Relaxed crystal structures

MgCd5As2Cl6 (P-3m1), relaxed in r2SCAN+rVV10:
{"group": "P-3m1", "cell": {"a": 7.617, "c": 7.197}, "sites": [["Mg", "1a", 0, 0, 0], ["Cd", "2d", "1/3", "2/3", 0.0139], ["Cd", "3f", 0.5, 0, 0.5], ["As", "2d", "1/3", "2/3", 0.6629], ["Cl", "6i", 0.1626, 0.8374, 0.1937]]}

LiCuMgCl4 (Imma), relaxed in r2SCAN+rVV10:
{"group": "Imma", "cell": {"a": 7.342, "b": 7.148, "c": 10.239}, "sites": [["Cu", "4e", 0, 0.25, 0.8938], ["Li", "4b", 0, 0, 0.5], ["Mg", "4c", 0.25, 0.25, 0.25], ["Cl", "8h", 0, 0.4912, 0.2504], ["Cl", "8i", 0.2641, 0.25, 0.0098]]}

Rb4MgHgF8 (Cmmm), relaxed in r2SCAN+rVV10:
{"group": "Cmmm", "cell": {"a": 13.705, "b": 6.018, "c": 6.038}, "sites": [["Mg", "2a", 0, 0, 0], ["Hg", "2c", 0.5, 0, 0.5], ["Rb", "4g", 0.3516, 0, 0], ["Rb", "4h", 0.1416, 0, 0.5], ["F", "8n", 0, 0.232, 0.2295], ["F", "4g", 0.1469, 0, 0], ["F", "4h", 0.3371, 0, 0.5]]}

Na4MgHgF8 (P2/m), relaxed in r2SCAN+rVV10:
{"group": "P2/m", "cell": {"a": 5.693, "b": 3.22, "c": 9.637, "beta": 88.51}, "sites": [["Mg", "1a", 0, 0, 0], ["Hg", "1g", 0.5, 0, 0.5], ["Na", "2n", 0.0716, 0.5, 0.3037], ["Na", "2n", 0.5701, 0.5, 0.1692], ["F", "2n", 0.2151, 0.5, 0.0437], ["F", "2m", 0.8592, 0, 0.1857], ["F", "2n", 0.7772, 0.5, 0.4578], ["F", "2m", 0.3568, 0, 0.2818]]}

Na4MgHgF8 (P-1), relaxed in r2SCAN+rVV10:
{"group": "P-1", "cell": {"a": 5.601, "b": 5.95, "c": 6.261, "alpha": 64.52, "beta": 90.92, "gamma": 92.49}, "sites": [["Mg", "1a", 0, 0, 0], ["Hg", "1e", 0.5, 0.5, 0], ["Na", "2i", -0.0117, 0.2821, 0.3213], ["Na", "2i", 0.4921, 0.7954, 0.2958], ["F", "2i", 0.1668, 0.338, 0.8666], ["F", "2i", 0.2823, 0.8648, 0.9094], ["F", "2i", 0.1398, 0.9381, 0.3111], ["F", "2i", 0.3608, 0.4073, 0.3492]]}

Na4MgHgF8 (Immm), relaxed in r2SCAN+rVV10:
{"group": "Immm", "cell": {"a": 6.455, "b": 9.231, "c": 6.625}, "sites": [["Mg", "2a", 0, 0, 0], ["Hg", "2c", 0.5, 0.5, 0], ["Na", "8k", 0.25, 0.25, 0.25], ["F", "8m", 0.2112, 0, 0.2193], ["F", "4g", 0, 0.2158, 0], ["F", "4h", 0, 0.2422, 0.5]]}
